Relaxed structures: Pd(111) on ZnTiO3(10−14) (ilmenite structure)

The metal film is strained to fit the substrate, and the learned potential PET-MAD placed it. DFT then relaxed the substrate's upper half and the film's two nearest planes, with the rest of the film rigid.

The strained film alone (44 Pd atoms), relaxed in r2SCAN+rVV10:
44
Lattice="-6.1524 -4.1839 0 5.6904 -8.3677 0 0 0 29.7728" pbc="T T F"
Pd 0.073 -10.482 17.56
Pd 4.506 -8.583 17.564
Pd 1.79 -8.2 17.566
Pd -0.922 -7.827 17.568
Pd -3.638 -7.448 17.568
Pd 3.512 -5.917 17.568
Pd 0.789 -5.547 17.563
Pd -1.91 -5.168 17.573
Pd -4.63 -4.787 17.579
Pd -0.201 -2.889 17.566
Pd -2.909 -2.501 17.562
Pd 3.029 -9.326 19.766
Pd 0.316 -8.949 19.766
Pd -2.4 -8.569 19.771
Pd 4.745 -7.045 19.764
Pd 2.034 -6.669 19.756
Pd -0.675 -6.291 19.768
Pd -3.387 -5.903 19.764
Pd 1.041 -4.006 19.766
Pd -1.672 -3.621 19.768
Pd -4.384 -3.241 19.765
Pd 0.049 -1.342 19.769
Pd -0.16 -12.338 21.936
Pd 1.56 -10.056 21.936
Pd -1.152 -9.675 21.936
Pd 3.28 -7.774 21.936
Pd 0.568 -7.393 21.936
Pd -2.145 -7.013 21.936
Pd 2.288 -5.111 21.936
Pd -0.425 -4.731 21.936
Pd -3.137 -4.35 21.936
Pd 1.295 -2.449 21.936
Pd -1.417 -2.068 21.936
Pd 0.083 -10.69 24.182
Pd 4.515 -8.788 24.182
Pd 1.803 -8.407 24.182
Pd -0.91 -8.027 24.182
Pd -3.622 -7.647 24.182
Pd 3.523 -6.125 24.182
Pd 0.81 -5.745 24.182
Pd -1.902 -5.365 24.182
Pd -4.615 -4.984 24.182
Pd -0.182 -3.082 24.182
Pd -2.895 -2.702 24.182

The substrate's slab alone (48 O, 16 Ti and 16 Zn atoms), relaxed in r2SCAN+rVV10:
80
Lattice="-6.1524 -4.1839 0 5.6904 -8.3677 0 0 0 29.7728" pbc="T T F"
O -1.112 -8.775 5.5
O -3.957 -4.591 5.5
O 1.334 -10.43 6.19
O -1.511 -6.246 6.19
O 2.331 -5.399 6.198
O -0.514 -1.215 6.198
Ti -2.61 -8.197 6.454
Ti -5.455 -4.013 6.454
Zn 0.375 -6.016 6.655
Zn -2.47 -1.832 6.655
Ti -0.009 -9.374 6.8
Ti -2.854 -5.191 6.8
O -1.08 -11.068 7.012
Zn 3.107 -7.007 7.048
O -3.925 -6.884 7.012
Zn 0.262 -2.823 7.048
O 1.068 -7.768 7.207
O -1.778 -3.585 7.207
O -1.706 -8.584 7.992
O -4.551 -4.4 7.992
O 3.211 -8.891 8.17
O 0.366 -4.707 8.17
O 0.523 -9.738 8.869
O -2.322 -5.554 8.869
O 2.635 -6.394 8.982
O -0.21 -2.211 8.982
Ti 1.51 -8.191 9.166
Ti -1.335 -4.007 9.166
Zn -1.536 -10.255 9.307
Zn -4.381 -6.072 9.307
Zn -1.666 -7.312 9.562
Zn -4.511 -3.128 9.562
Ti 1.358 -5.218 9.673
Ti -1.487 -1.034 9.673
O 0.282 -6.983 9.889
O -2.563 -2.799 9.889
O 5.231 -7.856 9.955
O 2.385 -3.672 9.955
O 2.558 -8.621 10.688
O -0.287 -4.438 10.688
O -1.551 -9.01 10.913
O -4.396 -4.826 10.913
O 1.922 -5.631 11.619
O -0.923 -1.447 11.619
O 0.71 -10.677 11.696
O -2.135 -6.493 11.696
Ti -0.361 -12.449 11.909
Ti -3.207 -8.265 11.909
Zn 2.66 -10.356 12.02
Zn -0.185 -6.172 12.02
Zn 2.533 -7.417 12.266
Zn -0.312 -3.233 12.266
Ti -0.51 -9.471 12.426
Ti -3.355 -5.287 12.426
O 4.511 -7.084 12.594
O 1.665 -2.9 12.594
O 0.479 -7.922 12.718
O -2.367 -3.739 12.718
O -2.222 -8.773 13.418
O -5.067 -4.59 13.418
O 2.703 -9.08 13.589
O -0.142 -4.896 13.589
O -0.073 -9.893 14.378
O -2.918 -5.71 14.378
Zn 4.038 -6.473 14.531
Zn 1.193 -2.289 14.531
O 2.074 -6.594 14.578
O -0.771 -2.41 14.578
Ti 1.005 -8.285 14.785
Ti -1.84 -4.102 14.785
Zn 0.617 -11.648 14.933
Zn -2.228 -7.464 14.933
Ti 3.605 -9.465 15.129
Ti 0.76 -5.281 15.129
O 4.815 -8.078 15.386
O -0.341 -7.234 15.395
O 1.97 -3.894 15.386
O -3.187 -3.05 15.395
O 2.107 -8.889 16.084
O -0.738 -4.705 16.084

The strained film alone (44 Pd atoms), relaxed in r2SCAN+rVV10:
44
Lattice="-6.1524 -4.1839 0 5.6904 -8.3677 0 0 0 29.7728" pbc="T T F"
Pd 1.071 -10.612 18.356
Pd -1.641 -10.232 18.356
Pd 2.791 -8.33 18.356
Pd 0.079 -7.95 18.356
Pd -2.634 -7.569 18.356
Pd 1.799 -5.667 18.356
Pd -0.914 -5.287 18.356
Pd -3.626 -4.907 18.356
Pd 0.806 -3.005 18.356
Pd -1.907 -2.625 18.356
Pd -0.187 -0.342 18.356
Pd -0.409 -11.321 20.568
Pd 4.023 -9.42 20.568
Pd 1.311 -9.039 20.568
Pd -1.402 -8.659 20.568
Pd 3.031 -6.757 20.568
Pd 0.318 -6.377 20.568
Pd -2.394 -5.996 20.568
Pd -5.107 -5.616 20.568
Pd 2.038 -4.095 20.568
Pd -0.674 -3.714 20.568
Pd -3.387 -3.334 20.568
Pd 2.546 -10.116 22.747
Pd -0.166 -9.736 22.747
Pd 4.266 -7.834 22.747
Pd 1.554 -7.453 22.747
Pd -1.159 -7.073 22.747
Pd -3.871 -6.693 22.747
Pd 3.274 -5.171 22.747
Pd 0.561 -4.791 22.747
Pd -2.151 -4.411 22.747
Pd -4.864 -4.03 22.747
Pd -0.431 -2.128 22.747
Pd 1.069 -10.75 24.994
Pd -1.644 -10.369 24.994
Pd 2.789 -8.468 24.994
Pd 0.076 -8.087 24.994
Pd -2.636 -7.707 24.994
Pd 1.796 -5.805 24.994
Pd -0.916 -5.425 24.994
Pd -3.629 -5.044 24.994
Pd 0.804 -3.143 24.994
Pd -1.909 -2.762 24.994
Pd -0.189 -0.48 24.994
